Relaxed structures: amorphous SiO2/HfO2 with an oxide layer of 75% W and 25% Th

Each slab has the added oxide between SiO2 below and HfO2 above. Learned potentials melted, quenched and relaxed it. DFT then relaxed only its middle, for up to 12 steps.

A slab (Hf24O118Si24Th2W6), relaxed in r2SCAN:
174
Lattice="10.5 0 0 0 10.5 0 0 0 31" pbc="T T F"
O 7.487 4.775 5.445
O 4.785 4.361 5.554
O 6.222 2.207 5.717
O 2.153 3.563 5.914
O 9.976 4.324 5.878
O 9.567 6.902 5.91
Si 6.265 3.812 6.003
O 1.538 8.068 6.13
O 0.274 1.742 6.204
Si 8.825 5.439 6.208
O 9.984 9.557 6.299
O 6.051 10.086 6.277
O 8.296 1.01 6.371
Si 0.625 3.317 6.448
Si 3.409 4.463 6.437
O 2.889 5.972 6.459
O 4.306 8.141 6.534
Si 10.488 8.053 6.648
Si 6.728 1.001 6.701
Si 9.77 0.587 6.792
Si 2.859 7.511 6.899
Si 5.507 8.925 7.28
O 6.395 3.799 7.624
O 8.242 5.737 7.694
O 6.797 7.999 7.718
O 0.604 3.731 8.002
O 3.838 4.085 7.971
O 6.477 1.127 8.329
O 0.049 7.833 8.3
O 9.853 0.628 8.398
Si 7.15 6.618 8.511
O 2.609 7.785 8.482
Si 5.287 4.387 8.633
O 4.895 9.647 8.599
O 5.663 5.964 8.699
Si 1.292 8.297 9.25
O 1.462 9.908 9.317
Si 5.551 0.382 9.407
Si 0.457 3.408 9.585
Si 0.329 0.491 9.662
O 1.064 1.923 9.913
O 5.705 3.728 10.029
O 7.679 6.757 10.037
O 4.421 1.318 10.053
O 9.476 3.292 10.277
O 1.117 4.657 10.386
O 6.512 10.399 10.604
O 1.099 7.771 10.752
O 3.206 3.439 10.865
O 9.908 10.424 10.86
Si 3.961 2.106 11.39
Si 2.362 4.684 11.415
Si 6.108 3.899 11.582
O 2.949 6.183 11.563
Si 7.114 6.736 11.572
O 6.211 8.059 11.802
Si 9.117 3.139 11.856
O 6.105 5.484 11.9
O 7.563 3.391 11.977
Si 6.448 9.63 12.015
Si 2.01 7.453 12.066
O 3.113 1.02 12.248
O 5.13 2.811 12.312
Si 9.416 0.118 12.387
O 2.934 8.758 12.392
O 9.4 1.722 12.578
O 8.361 6.8 12.579
O 7.936 9.901 12.659
O 9.959 4.196 12.773
O 5.197 10.118 12.918
O 2.036 4.254 12.956
Si 3.557 10.129 13.034
O 1.017 6.946 13.26
O 10.346 9.844 13.434
Th 9.486 7.847 14.123
W 0.65 4.48 14.185
O 3.046 10.316 14.536
O 0.556 2.9 14.899
O 9.942 5.52 15.055
O 2.09 5.052 15.502
O 8.311 9.665 15.564
O 7.737 6.794 15.682
O 3.52 2.786 15.845
O 4.839 5.597 15.812
Th 1.93 1.1 15.927
W 3.558 4.483 16.414
O 10.216 7.626 16.38
O 4.769 8.485 16.359
Hf 6.097 6.927 16.792
O 0.663 9.883 16.758
Hf 9.119 5.959 17.022
W 7.965 10.062 17.208
O 6.418 0.75 17.331
O 5.49 3.533 17.306
O 9.651 4.145 17.432
O 9.009 1.092 17.465
O 3.274 10.408 17.458
O 6.908 8.674 17.695
O 1.194 2.105 17.758
O 2.25 7.918 17.77
W 0.409 8.579 17.927
W 3.889 8.794 17.888
O 3.133 4.758 18.106
O 7.309 5.949 18.104
W 6.108 2.253 18.344
O 4.641 6.925 18.426
Hf 9.969 2.544 18.458
O 9.195 9.277 18.468
O 10.278 6.778 18.615
O 7.668 2.617 19.137
O 4.726 9.375 19.425
O 1.01 9.284 19.53
O 4.997 1.84 19.628
O 5.194 4.49 19.952
Hf 3.556 5.856 19.989
O 8.637 4.739 20.053
O 1.516 5.098 20.149
Hf 6.821 5.823 20.131
O 10.3 2.572 20.528
Hf 10.156 6.008 20.494
O 8.234 7.228 20.592
O 2.892 7.602 20.789
O 5.356 6.947 20.974
O 3.091 2.294 21.392
Hf 1.556 3.495 21.436
Hf 4.922 8.827 21.354
Hf 1.557 8.958 21.439
Hf 4.923 3.115 21.46
Hf 8.388 3.287 21.478
Hf 8.711 8.873 21.549
O 0.002 7.588 21.644
O 6.754 2.224 21.674
O 6.815 9.599 21.785
O 3.388 4.775 21.867
O 6.945 4.784 21.935
O 10.266 10.108 21.923
O 10.267 4.639 22.04
O 3.293 9.919 21.968
O 1.556 3.533 23.577
O 5.059 3.53 23.576
O 8.554 3.532 23.574
O 1.561 8.783 23.581
O 5.054 8.781 23.575
O 8.556 8.781 23.578
O 1.556 0.811 23.773
O 5.054 0.809 23.774
O 8.556 0.808 23.772
O 1.557 6.061 23.772
O 5.057 6.058 23.769
O 8.557 6.06 23.772
Hf 3.306 4.946 24.058
Hf 6.806 4.946 24.058
Hf 10.306 4.948 24.059
Hf 3.305 10.196 24.063
Hf 6.804 10.197 24.06
Hf 10.306 10.198 24.062
Hf 1.556 2.284 25.162
Hf 5.056 2.284 25.162
Hf 8.555 2.284 25.159
Hf 1.558 7.532 25.164
Hf 5.057 7.533 25.16
Hf 8.557 7.533 25.163
O 3.307 3.579 25.534
O 6.806 3.58 25.536
O 10.303 3.58 25.533
O 3.309 8.828 25.54
O 6.803 8.83 25.534
O 10.305 8.829 25.537
O 3.304 1.137 25.588
O 6.806 1.138 25.584
O 10.305 1.139 25.587
O 3.308 6.385 25.584
O 6.807 6.387 25.584
O 10.307 6.387 25.586

A slab (Hf24O118Si24Th2W6), relaxed in r2SCAN:
174
Lattice="10.5 0 0 0 10.5 0 0 0 31" pbc="T T F"
O 8.751 1.072 5.452
O 0.899 1.515 5.569
O 9.747 3.645 5.66
O 7.981 8.925 5.73
O 6.188 0.344 5.93
O 9.071 6.394 5.936
O 3.649 1.097 5.984
Si 9.928 2.061 6.04
Si 7.746 10.481 6.17
O 7.373 4.471 6.309
Si 8.949 4.845 6.441
Si 2.13 1.106 6.568
Si 8.864 7.868 6.611
O 10.311 8.581 6.69
Si 5.07 1.144 6.782
O 5.533 2.681 6.949
O 1.906 10.106 7.144
Si 6.373 3.944 7.459
O 9.815 1.931 7.669
O 2.064 2.247 7.701
O 8.029 0.079 7.775
O 5.334 5.141 7.8
Si 0.784 9.171 7.827
O 9.45 4.824 7.998
O 8.181 7.773 8.096
O 4.922 0.519 8.283
O 1.421 7.861 8.513
Si 9.256 0.728 8.608
O 7.304 3.575 8.753
O 10.433 10.126 8.839
O 3.167 4.187 8.949
Si 4.35 5.271 9.069
O 3.718 6.763 9.148
Si 2.384 2.801 9.164
Si 8.525 4.505 9.302
Si 2.273 7.247 9.727
Si 8.064 7.464 9.684
Si 4.605 0.857 9.826
O 7.92 5.884 9.839
O 8.703 1.258 10.004
O 3.237 1.7 9.962
O 1.057 3.003 10.014
O 5.252 4.931 10.35
O 5.748 1.769 10.518
O 1.634 5.947 10.476
O 6.778 7.996 10.545
O 9.363 8.033 10.519
O 9.288 3.956 10.6
O 4.418 10.023 10.717
O 2.297 8.353 10.903
Si 0.127 3.351 11.267
Si 8.798 1.221 11.621
Si 5.088 4.931 11.948
O 10.166 1.997 12.03
Si 1.98 5.502 12.016
Si 9.303 8.676 12.021
O 8.803 10.188 12.045
Si 5.945 2.016 12.119
O 3.495 5.006 12.231
Si 6.57 7.675 12.153
O 0.898 4.331 12.309
Si 4.473 9.927 12.343
O 7.536 1.882 12.367
O 5.963 6.199 12.473
Si 1.879 8.37 12.486
O 5.57 3.522 12.559
O 0.307 8.813 12.651
O 5.524 8.765 12.714
O 8.096 7.849 12.81
O 5.003 0.887 12.863
O 1.877 6.814 12.962
O 2.976 9.529 12.98
O 7.566 0.046 14.802
O 9.954 1.732 14.85
O 1.679 8.429 15.109
Th 1.225 0.121 15.276
O 5.825 7.434 15.28
O 7.353 2.88 15.565
O 9.918 7.149 15.618
W 8.404 1.336 15.657
O 3.098 6.405 15.748
O 2.643 1.519 16.016
O 9.708 10.008 16.149
O 5.5 4.664 16.2
W 1.115 6.967 16.2
Th 7.942 8.357 16.184
W 4.812 6.363 16.291
O 1.005 5.201 16.587
W 7.396 4.31 16.939
O 9.156 4.059 17.012
O 7.486 6.109 16.983
O 6.229 9.742 16.968
O 8.353 1.147 17.446
O 1.471 10.331 17.513
O 4.453 1.296 17.778
O 1.095 7.659 17.808
W 2.464 1.601 17.939
O 0.506 1.955 17.892
O 4.827 6.995 17.895
O 2.479 3.373 18.168
Hf 0.45 4 18.225
O 8.582 8.743 18.22
Hf 9.995 10.35 18.29
W 5.454 10.404 18.411
O 6.932 3.683 18.514
O 4.045 9.383 18.706
O 2.657 1.051 19.648
O 6.345 1.111 19.679
O 9.536 3.678 19.669
O 1.04 5.204 19.688
O 6.28 9.145 19.725
O 9.343 1.028 19.785
O 2.993 6.481 19.875
O 9.597 6.669 19.922
O 6.24 6.585 20.037
Hf 1.11 7.404 19.997
O 10.46 9.271 20.009
Hf 7.941 2.503 20.072
Hf 4.441 7.804 20.24
Hf 7.938 7.719 20.261
O 2.433 8.791 20.693
O 4.434 4.137 21.16
Hf 9.92 5.035 21.316
O 7.709 3.983 21.353
Hf 2.664 5.042 21.404
Hf 9.719 0.019 21.48
Hf 2.91 0.074 21.473
Hf 6.07 5.198 21.517
Hf 6.24 10.466 21.502
O 8.064 9.258 21.551
O 4.653 9.256 21.651
O 1.02 3.962 21.843
O 1.029 0.831 21.913
O 4.584 1.217 21.919
O 7.994 1.337 21.871
O 7.997 6.522 21.933
O 0.966 6.597 21.87
O 4.485 6.593 21.967
O 2.757 0.101 23.567
O 6.261 0.1 23.568
O 9.756 0.106 23.569
O 2.756 5.349 23.572
O 6.257 5.35 23.57
O 9.764 5.357 23.574
O 2.759 2.627 23.764
O 6.261 2.626 23.763
O 9.759 2.634 23.76
O 2.759 7.876 23.766
O 6.26 7.876 23.764
O 9.761 7.882 23.763
Hf 1.007 1.516 24.05
Hf 4.508 1.513 24.051
Hf 8.011 1.514 24.053
Hf 1.009 6.763 24.058
Hf 4.509 6.763 24.055
Hf 8.011 6.765 24.054
Hf 2.758 4.098 25.155
Hf 6.26 4.098 25.153
Hf 9.76 4.1 25.155
Hf 2.76 9.35 25.152
Hf 6.261 9.349 25.153
Hf 9.76 9.352 25.153
O 1.008 0.144 25.522
O 4.509 0.142 25.524
O 8.007 0.143 25.528
O 1.009 5.393 25.534
O 4.507 5.391 25.527
O 8.006 5.392 25.525
O 1.007 2.95 25.579
O 4.51 2.95 25.578
O 8.011 2.951 25.581
O 1.009 8.204 25.582
O 4.51 8.201 25.578
O 8.011 8.201 25.581

A slab (Hf24O118Si24Th2W6), relaxed in r2SCAN:
174
Lattice="10.5 0 0 0 10.5 0 0 0 31" pbc="T T F"
O 8.5 3.417 5.078
O 6.526 1.433 5.597
Si 7.221 2.867 5.998
O 3.839 0.305 6.166
O 5.876 3.805 6.211
Si 9.366 3.855 6.468
Si 5.399 0.698 6.563
O 9.153 5.465 6.62
O 0.466 3.497 6.688
O 6.089 9.77 6.831
O 1.533 9.385 7.017
Si 2.679 0.043 7.314
O 3.312 3.668 7.311
O 8.234 2.994 7.35
O 7.688 7.738 7.408
O 1.906 1.447 7.546
Si 4.943 3.433 7.521
Si 1.785 3.06 7.613
Si 8.811 6.591 7.741
O 5.182 1.82 7.753
O 10.291 7.312 7.933
Si 6.584 8.789 7.998
Si 1.046 8.331 8.196
O 2.461 7.602 8.64
O 5.242 8.067 8.621
O 5.672 4.279 8.701
O 3.459 9.999 8.66
O 8.081 5.749 8.938
O 7.314 9.8 9.047
O 1.367 3.552 9.109
O 9.452 0.873 9.155
Si 3.756 8.474 9.192
O 0.505 9.265 9.41
Si 8.121 0.328 9.943
Si 10.331 10.458 10.21
Si 5.185 4.354 10.265
O 3.588 4.777 10.312
Si 2.135 3.994 10.495
Si 7.988 5.32 10.48
O 7.31 1.527 10.614
O 8.895 3.966 10.813
O 3.789 8.576 10.8
O 6.404 5.257 10.899
O 5.207 2.939 11.035
O 8.999 9.961 11.037
O 0.728 0.869 11.136
O 1 4.918 11.218
O 5.215 0.267 11.306
O 2.486 2.694 11.391
O 9.017 6.224 11.433
Si 6.014 1.644 11.54
Si 9.956 4.875 11.707
Si 4.119 9.742 11.882
Si 1.859 1.387 12.143
O 2.849 0.119 12.288
O 6.383 1.861 13.128
O 4.737 9.01 13.16
O 9.989 4.426 13.251
O 1.368 1.892 13.583
O 5.48 6.483 13.558
O 7.582 4.889 14.177
Si 4.886 7.851 14.234
Si 5.515 2.304 14.406
O 5.199 3.918 14.351
O 4.063 1.677 14.479
Si 9.022 4.247 14.532
O 2.572 5.201 14.516
Si 6.057 5.285 14.484
O 8.997 2.695 14.986
O 3.474 7.575 14.979
Th 2.403 2.979 15.168
O 5.9 8.341 15.401
O 0.75 7.15 15.632
O 9.685 5.011 15.769
O 6.249 2.062 15.882
W 2.313 6.383 15.867
O 5.86 5.854 15.984
O 8.352 7.971 16.061
O 9.233 0.453 16.211
Si 9.593 2.073 16.369
O 0.709 2.32 16.572
O 1.886 4.893 16.857
Hf 9.619 6.588 16.929
W 6.627 7.416 16.883
O 3.703 2.358 17.21
O 4.369 9.617 17.3
O 2.857 7.269 17.542
W 8.904 9.633 17.472
W 5.429 2.308 17.559
O 7.701 6.176 17.649
O 9.1 2.809 17.707
O 10.19 8.425 17.791
O 7.179 9.151 17.829
O 5.78 3.86 18.281
O 5.44 7.344 18.269
Hf 0.273 3.775 18.371
W 3.741 8.63 18.525
O 9.943 5.529 18.619
O 5.832 1.041 18.699
O 9.219 0.137 18.848
O 2.407 9.678 19.071
O 2.013 4.557 19.384
Th 5.949 5.48 20.166
O 3.713 6.732 20.224
O 4.653 9.07 20.192
O 10.396 3.68 20.334
O 7.804 6.746 20.378
O 0.57 1.31 20.535
O 7.697 4.172 20.535
O 7.652 1.428 20.634
O 4.033 1.162 20.671
O 7.609 9.429 20.664
Hf 5.977 0.263 20.8
O 4.06 4.236 20.804
Hf 9.327 5.445 20.8
O 0.785 6.308 20.77
O 0.5 9.307 20.785
Hf 2.183 0.226 20.905
W 2.493 5.448 20.869
Hf 9.315 0.179 20.995
O 5.819 6.912 22.028
Hf 4.162 2.675 22.128
Hf 0.471 2.757 22.077
Hf 7.589 2.863 22.099
Hf 7.625 8.017 22.055
Hf 4.199 8.079 22.063
Hf 0.637 7.92 22.158
O 5.873 1.623 22.333
O 9.373 6.896 22.303
O 2.282 1.775 22.35
O 2.092 4.34 22.367
O 2.519 6.891 22.363
O 9.351 1.632 22.453
O 5.907 4.125 22.51
O 2.505 9.46 22.457
O 5.774 9.468 22.518
O 9.363 4.23 22.552
O 9.286 9.401 22.608
O 0.601 3.064 24.202
O 4.099 3.056 24.204
O 7.595 3.06 24.206
O 0.6 8.313 24.203
O 4.1 8.308 24.195
O 7.6 8.312 24.199
O 0.601 0.34 24.389
O 4.101 0.335 24.397
O 7.602 0.339 24.392
O 0.599 5.591 24.4
O 4.099 5.582 24.391
O 7.601 5.587 24.394
Hf 2.347 4.472 24.686
Hf 5.85 4.467 24.685
Hf 9.351 4.474 24.687
Hf 2.35 9.722 24.681
Hf 5.852 9.721 24.681
Hf 9.351 9.723 24.682
Hf 0.602 1.807 25.784
Hf 4.101 1.805 25.788
Hf 7.601 1.805 25.787
Hf 0.601 7.061 25.788
Hf 4.101 7.055 25.779
Hf 7.601 7.058 25.782
O 2.349 0.657 26.21
O 5.853 0.658 26.209
O 9.351 0.657 26.21
O 2.346 3.099 26.16
O 5.846 3.1 26.164
O 9.352 3.099 26.157
O 2.352 5.91 26.211
O 5.85 5.909 26.205
O 9.348 5.91 26.216
O 2.353 8.351 26.154
O 5.849 8.35 26.153
O 9.35 8.352 26.155

A slab (Hf24O118Si24Th2W6), relaxed in r2SCAN:
174
Lattice="10.5 0 0 0 10.5 0 0 0 31" pbc="T T F"
O 1.021 2.878 5.515
O 8.848 3.365 5.495
O 9.662 0.844 5.645
O 8.934 8.699 5.642
O 3.728 3.622 5.68
O 1.872 5.429 5.702
O 8.555 5.945 5.724
O 5.6 1.878 5.983
Si 10.038 2.383 6.035
O 6.349 4.383 5.976
Si 2.183 3.877 6.11
Si 7.954 4.515 6.241
O 3.03 7.819 6.329
Si 5.149 3.364 6.428
Si 9.135 7.288 6.444
Si 8.817 10.15 6.377
O 4.617 9.996 6.497
O 7.244 10.468 6.494
O 0.26 7.228 6.621
Si 1.817 6.752 6.657
Si 5.798 0.552 6.873
Si 4.233 8.568 7.164
O 5.679 7.827 7.359
O 10.024 2.492 7.662
O 2.139 3.711 7.731
O 8.223 7.359 7.803
O 8.171 4.303 7.856
O 9.385 9.998 7.878
O 4.959 3.397 8.056
O 2.187 6.271 8.168
O 5.723 0.973 8.456
Si 6.803 7.678 8.528
Si 9.48 3.697 8.604
O 0.044 4.913 8.707
O 3.749 8.803 8.678
O 1.15 9.013 8.675
Si 1.66 4.864 8.763
Si 5.398 2.379 9.236
Si 10.202 9.527 9.159
O 7.077 9.052 9.306
O 2.694 0.578 9.364
Si 2.541 9.439 9.526
O 6.358 6.527 9.559
O 6.66 2.896 10.046
O 9.143 3.281 10.117
O 1.787 1.424 10.163
O 4.174 2.421 10.249
O 2.145 4.196 10.205
O 9.471 9.398 10.508
Si 2.72 2.751 10.802
Si 7.79 9.203 10.768
O 2.295 8.855 10.983
Si 7.793 3.46 11.051
Si 6.797 6.454 11.132
O 7.497 5.043 11.371
O 7.807 7.707 11.4
O 7.158 10.47 11.4
O 5.478 6.763 12.042
O 2.785 2.643 12.422
O 7.904 2.691 12.427
Si 2.221 9.147 12.607
O 5.054 1.267 12.749
O 2.556 0.181 12.779
Si 5.077 7.779 13.232
O 3.49 8.236 13.174
O 0.773 8.72 13.164
Si 3.549 1.388 13.261
O 9.13 10.365 13.271
Th 7.123 0.872 13.428
O 6.18 8.889 13.586
Si 9.919 9.195 14.007
O 5.119 4.157 14.341
O 8.872 8.011 14.392
O 4.942 6.981 14.676
O 3.681 1.223 14.883
O 2.182 6.576 15.206
O 2.462 9.345 15.328
O 10.379 9.772 15.474
W 3.37 7.736 15.575
Th 7.121 8.048 15.702
W 5.931 4.285 15.837
O 7.077 5.668 15.774
O 7.407 0.171 15.94
O 6.788 2.688 16.021
O 4.966 9.317 16.082
W 3.54 0.035 16.456
O 1.756 1.207 16.521
Si 10.12 9.197 16.935
O 4.748 4.592 17.198
O 0.786 7.976 17.176
O 8.711 8.49 17.219
O 4.999 1.105 17.331
O 3.817 7.217 17.28
W 6.791 1.085 17.396
O 10.003 2.456 17.735
W 0.892 1.503 18.026
O 2.949 10.024 18.139
O 10.445 10.269 18.09
O 9.639 6.031 18.298
O 2.108 2.88 18.543
O 7.271 2.418 18.645
O 1.975 5.787 18.585
W 0.661 6.927 18.637
Hf 4.429 5.975 18.652
O 6.398 6.292 18.652
O 7.175 10.281 18.675
Hf 8.072 6.148 19.742
O 1.471 8.16 19.831
O 1.414 0.893 19.946
O 9.58 7.804 19.978
O 4.23 7.999 20.034
O 4.149 4.338 20.063
O 9.438 4.38 20.132
O 4.026 0.947 20.225
Hf 2.856 9.629 20.187
O 9.113 0.941 20.325
Hf 2.885 2.65 20.287
Hf 8.198 9.53 20.269
Hf 8.168 2.824 20.383
O 7.057 4.721 20.755
O 7.194 7.691 20.76
O 1.305 6.113 21.441
O 6.619 9.963 21.436
O 1.345 2.874 21.549
Hf 0.172 0.91 21.636
O 6.565 2.442 21.554
Hf 5.41 8.033 21.625
Hf 5.367 4.319 21.694
Hf 0.116 4.562 21.736
Hf 0.318 7.871 21.685
Hf 5.313 0.916 21.761
O 1.441 9.694 21.793
O 4.702 6.186 22.136
O 4.127 9.635 22.138
O 9.39 9.606 22.072
O 4.094 2.7 22.193
O 9.369 2.679 22.188
O 9.358 6.225 22.198
O 0.075 0.929 23.81
O 5.327 0.932 23.829
O 0.075 4.424 23.814
O 5.325 4.431 23.829
O 0.075 7.93 23.812
O 5.328 7.926 23.828
O 2.799 0.928 24.017
O 8.046 0.925 24.013
O 2.801 4.425 24.019
O 8.046 4.427 24.007
O 2.802 7.929 24.018
O 8.047 7.925 24.004
Hf 3.917 2.676 24.315
Hf 9.164 2.677 24.292
Hf 3.918 6.178 24.312
Hf 9.166 6.176 24.291
Hf 3.916 9.679 24.311
Hf 9.164 9.676 24.291
Hf 1.323 0.926 25.4
Hf 6.582 0.924 25.411
Hf 1.327 4.423 25.402
Hf 6.583 4.426 25.408
Hf 1.327 7.927 25.399
Hf 6.584 7.923 25.407
O 0.032 2.675 25.767
O 2.474 2.673 25.836
O 5.288 2.68 25.788
O 7.731 2.677 25.825
O 0.033 6.177 25.766
O 2.473 6.176 25.828
O 5.287 6.177 25.788
O 7.731 6.176 25.823
O 0.031 9.682 25.765
O 2.472 9.676 25.832
O 5.287 9.679 25.783
O 7.73 9.67 25.825

A slab (Hf24O118Si24Th2W6), relaxed in r2SCAN:
174
Lattice="10.5 0 0 0 10.5 0 0 0 31" pbc="T T F"
O 0.058 4.29 5.341
O 0.013 8.662 5.333
O 9.067 2.102 5.449
O 8.322 10.027 5.412
O 1.52 6.485 5.583
O 8.272 7.332 5.606
O 6.614 1.457 5.73
O 2.605 4.09 5.706
O 2.578 8.879 5.673
O 8.034 4.657 5.803
Si 9.26 3.594 6.01
Si 9.034 8.709 5.982
Si 8.101 0.973 6.085
Si 1.323 4.971 6.08
Si 1.286 8.006 6.061
O 4.821 10.1 6.096
O 4.25 2.17 6.19
O 4.728 7.453 6.227
O 4.949 4.838 6.528
Si 3.943 8.838 6.523
Si 5.319 1.043 6.586
Si 3.852 3.66 6.618
Si 8.076 6.075 6.61
Si 5.199 6.271 7.233
O 6.773 6.34 7.494
O 9.481 3.463 7.627
O 9.126 8.83 7.607
O 8.233 0.871 7.708
O 1.112 4.947 7.708
O 9.29 6.03 7.691
O 1.049 8.034 7.674
O 3.565 8.89 8.102
O 5.707 0.946 8.176
O 3.523 3.583 8.178
Si 10.117 4.784 8.331
Si 10.39 8.672 8.609
O 4.507 6.543 8.68
Si 7.152 0.854 8.927
O 1.491 1.993 8.955
O 0.298 10.118 9.205
Si 3.893 7.874 9.31
Si 2.693 3.049 9.453
O 10.109 7.637 9.803
O 7.464 2.16 9.862
O 10.012 4.677 9.91
O 7.26 10.084 9.921
Si 0.743 0.952 9.975
O 2.542 7.719 10.177
O 5.08 8.281 10.316
O 3.66 2.293 10.508
O 2.172 4.245 10.451
O 9.966 1.693 10.626
Si 8.481 2.09 11.13
O 4.446 0.081 11.196
O 1.788 0.59 11.172
Si 9.875 7.732 11.398
Si 9.655 4.741 11.468
Si 7.568 9.893 11.524
Si 3.29 1.118 11.559
O 8.794 8.878 11.604
Si 4.859 9.117 11.671
O 8.57 3.578 11.825
Si 2.344 7.652 11.792
O 9.3 6.267 11.871
Si 2.066 4.602 12.036
O 7.945 0.883 12.089
O 0.808 8.09 12.093
O 2.49 6.125 12.249
O 0.459 4.34 12.389
O 6.319 9.257 12.352
O 3.582 8.481 12.459
O 3.364 1.402 13.141
O 2.863 3.813 13.177
O 9.974 1.685 13.99
O 9.544 9.207 13.964
O 5.544 2.912 14.098
W 3.893 2.761 14.44
W 10.066 0.073 14.833
O 1.173 5.507 14.849
O 2.439 7.986 14.816
Th 10.214 3.726 15.063
O 8.361 4.927 15.324
O 1.274 10.316 15.332
O 3.692 1.448 15.744
O 3.615 4.074 15.755
W 1.733 6.857 15.863
O 7.006 8.713 15.905
O 9.075 0.149 16.305
O 1.002 2.428 16.668
O 8.659 2.815 16.657
O 0.347 7.58 16.761
Hf 2.251 0.668 16.879
O 6.041 4.014 16.927
W 7.796 4.341 17.017
O 2.967 6.346 17.144
O 10.255 4.858 17.236
O 5.544 6.732 17.184
W 7.01 7.928 17.402
O 8.117 6.32 17.514
Hf 4.186 4.629 17.639
O 2.886 9.185 17.637
O 0.707 0.162 18.236
O 8.628 8.605 18.219
Hf 9.096 0.151 18.346
Hf 4.151 7.773 18.374
Hf 0.562 3.424 18.452
O 2.614 3.694 18.49
Hf 9.949 6.761 18.453
O 7.297 0.907 18.561
O 5.896 8.828 18.586
O 3.027 1.064 18.812
O 7.91 4.17 18.862
O 9.621 2.077 19.212
O 4.196 5.902 19.317
O 4.884 3.14 19.413
O 0.681 8.224 19.471
O 0.343 5.222 19.594
Hf 2 9.764 19.557
Th 7.158 2.362 20.084
O 3.708 8.792 20.113
W 3.304 2.465 20.16
O 1.378 2.501 20.295
O 9.063 6.987 20.4
O 9.313 10.325 20.408
Hf 10.261 1.518 21.145
O 5.835 7.212 21.131
O 3.71 1.138 21.249
Hf 4.698 5.591 21.308
Hf 10.083 8.542 21.259
Hf 9.966 5.399 21.392
Hf 5.313 9.078 21.4
O 1.184 10.165 21.443
O 9.359 3.426 21.474
O 6.604 0.087 21.566
O 3.239 3.753 21.596
O 6.549 3.922 21.56
O 0.647 7.076 22.013
O 3.285 6.476 22.208
O 8.969 1.18 22.733
O 0.988 1.762 22.915
O 3.981 9.429 22.909
O 0.664 4.877 23.028
O 8.939 6.076 23.112
O 5.522 5.29 23.228
O 9.111 8.907 23.168
O 6.426 8.665 23.309
Hf 2.315 0.114 23.509
Hf 2.029 3.459 23.474
Hf 7.013 3.772 23.495
Hf 7.455 0.011 23.577
O 6.319 1.85 23.65
Hf 1.921 6.721 23.731
O 1.463 8.69 23.846
O 3.342 2.01 24.001
Hf 7.593 7.194 24.257
Hf 10.013 1.695 24.42
O 8.647 3.19 24.541
O 2.957 4.916 24.48
Hf 9.802 5.003 24.637
Hf 4.801 8.83 24.712
O 7.524 5.266 24.943
O 3.505 7.244 24.938
Hf 10.186 8.974 24.878
O 0.834 0.246 25.03
Hf 4.811 5.503 25.043
O 8.835 0.152 25.085
Hf 4.928 1.601 25.083
O 0.609 3.384 25.062
O 0.385 6.663 25.123
O 3.606 10.393 25.242
O 6.119 10.411 25.203
O 5.89 7.216 25.476
O 5.259 3.551 25.557
O 8.652 7.952 25.65
